Relaxed crystal structures

BaCoRuAs2 (I-4m2), relaxed in r2SCAN+rVV10:
{"group": "I-4m2", "cell": {"a": 3.97, "c": 12.818}, "sites": [["Ba", "2a", 0, 0, 0], ["Co", "2c", 0, 0.5, 0.25], ["Ru", "2d", 0, 0.5, 0.75], ["As", "4e", 0, 0, 0.3503]]}

CsRu2As2 (I4/mmm), relaxed in r2SCAN+rVV10:
{"group": "I4/mmm", "cell": {"a": 4.04, "c": 14.554}, "sites": [["Cs", "2a", 0, 0, 0], ["Ru", "4d", 0, 0.5, 0.25], ["As", "4e", 0, 0, 0.3411]]}

KRuAs (P4/nmm), relaxed in r2SCAN+rVV10:
{"group": "P4/nmm", "origin": 2, "cell": {"a": 4.181, "c": 7.749}, "sites": [["Ru", "2a", 0.75, 0.25, 0], ["As", "2c", 0.25, 0.25, 0.1615], ["K", "2c", 0.25, 0.25, 0.6539]]}

NaRuAs (P4/nmm), relaxed in r2SCAN+rVV10:
{"group": "P4/nmm", "origin": 2, "cell": {"a": 4.105, "c": 6.684}, "sites": [["Ru", "2a", 0.75, 0.25, 0], ["As", "2c", 0.25, 0.25, 0.1961], ["Na", "2c", 0.25, 0.25, 0.6531]]}

KNaRu2As2 (P4mm), relaxed in r2SCAN+rVV10:
{"group": "P4mm", "cell": {"a": 4.135, "c": 7.457}, "sites": [["Ru", "2c", 0.5, 0, 0], ["As", "1a", 0, 0, 0.1732], ["K", "1b", 0.5, 0.5, 0.3707], ["Na", "1a", 0, 0, 0.6964], ["As", "1b", 0.5, 0.5, 0.8282]]}

KNaRu3As3 (P4mm), relaxed in r2SCAN+rVV10:
{"group": "P4mm", "cell": {"a": 4.123, "c": 18.962}, "sites": [["Ru", "2c", 0.5, 0, 0], ["As", "1a", 0, 0, 0.068], ["K", "1b", 0.5, 0.5, 0.1501], ["Na", "1a", 0, 0, 0.2848], ["As", "1b", 0.5, 0.5, 0.3334], ["Ru", "2c", 0.5, 0, 0.4029], ["As", "1a", 0, 0, 0.4695], ["K", "1b", 0.5, 0.5, 0.5678], ["As", "1a", 0, 0, 0.6702], ["Ru", "2c", 0.5, 0, 0.7359], ["As", "1b", 0.5, 0.5, 0.799], ["Na", "1a", 0, 0, 0.8673], ["As", "1b", 0.5, 0.5, 0.9366]]}

NaRu2As2 (I4/mmm), relaxed in r2SCAN+rVV10:
{"group": "I4/mmm", "cell": {"a": 4.139, "c": 10.294}, "sites": [["Na", "2a", 0, 0, 0], ["Ru", "4d", 0, 0.5, 0.25], ["As", "4e", 0, 0, 0.3681]]}

CsNaRu3As3 (P4mm), relaxed in r2SCAN+rVV10:
{"group": "P4mm", "cell": {"a": 4.126, "c": 20.907}, "sites": [["Ru", "2c", 0.5, 0, 0], ["As", "1a", 0, 0, 0.0607], ["Cs", "1b", 0.5, 0.5, 0.1592], ["Na", "1a", 0, 0, 0.3159], ["As", "1b", 0.5, 0.5, 0.3582], ["Ru", "2c", 0.5, 0, 0.4213], ["As", "1a", 0, 0, 0.4816], ["Cs", "1b", 0.5, 0.5, 0.5906], ["As", "1a", 0, 0, 0.7025], ["Ru", "2c", 0.5, 0, 0.7621], ["As", "1b", 0.5, 0.5, 0.8192], ["Na", "1a", 0, 0, 0.8808], ["As", "1b", 0.5, 0.5, 0.9427]]}

CsLiRu2As2 (P4mm), relaxed in r2SCAN+rVV10:
{"group": "P4mm", "cell": {"a": 4.076, "c": 8.543}, "sites": [["Ru", "2c", 0.5, 0, 0], ["As", "1a", 0, 0, 0.1533], ["Cs", "1b", 0.5, 0.5, 0.3955], ["Li", "1a", 0, 0, 0.7911], ["As", "1b", 0.5, 0.5, 0.842]]}

RbNaRu3As3 (P4mm), relaxed in r2SCAN+rVV10:
{"group": "P4mm", "cell": {"a": 4.126, "c": 19.862}, "sites": [["Ru", "2c", 0.5, 0, 0], ["As", "1a", 0, 0, 0.0642], ["Rb", "1b", 0.5, 0.5, 0.1559], ["Na", "1a", 0, 0, 0.3016], ["As", "1b", 0.5, 0.5, 0.3465], ["Ru", "2c", 0.5, 0, 0.4128], ["As", "1a", 0, 0, 0.4763], ["Rb", "1b", 0.5, 0.5, 0.5795], ["As", "1a", 0, 0, 0.6863], ["Ru", "2c", 0.5, 0, 0.749], ["As", "1b", 0.5, 0.5, 0.809], ["Na", "1a", 0, 0, 0.874], ["As", "1b", 0.5, 0.5, 0.9397]]}

CsNaRu3As3 (P4mm), relaxed in PBEsol:
{"group": "P4mm", "cell": {"a": 4.114, "c": 21.074}, "sites": [["Ru", "2c", 0.5, 0, 0], ["As", "1a", 0, 0, 0.0604], ["Cs", "1b", 0.5, 0.5, 0.1561], ["Na", "1a", 0, 0, 0.3208], ["As", "1b", 0.5, 0.5, 0.3653], ["Ru", "2c", 0.5, 0, 0.4275], ["As", "1a", 0, 0, 0.4878], ["Cs", "1b", 0.5, 0.5, 0.5938], ["As", "1a", 0, 0, 0.7033], ["Ru", "2c", 0.5, 0, 0.7627], ["As", "1b", 0.5, 0.5, 0.8195], ["Na", "1a", 0, 0, 0.8811], ["As", "1b", 0.5, 0.5, 0.943]]}

KNaRu3As3 (P4mm), relaxed in PBEsol:
{"group": "P4mm", "cell": {"a": 4.115, "c": 19.016}, "sites": [["Ru", "2c", 0.5, 0, 0], ["As", "1a", 0, 0, 0.0675], ["K", "1b", 0.5, 0.5, 0.15], ["Na", "1a", 0, 0, 0.2878], ["As", "1b", 0.5, 0.5, 0.3372], ["Ru", "2c", 0.5, 0, 0.4062], ["As", "1a", 0, 0, 0.4729], ["K", "1b", 0.5, 0.5, 0.5695], ["As", "1a", 0, 0, 0.6703], ["Ru", "2c", 0.5, 0, 0.7359], ["As", "1b", 0.5, 0.5, 0.799], ["Na", "1a", 0, 0, 0.8675], ["As", "1b", 0.5, 0.5, 0.9366]]}
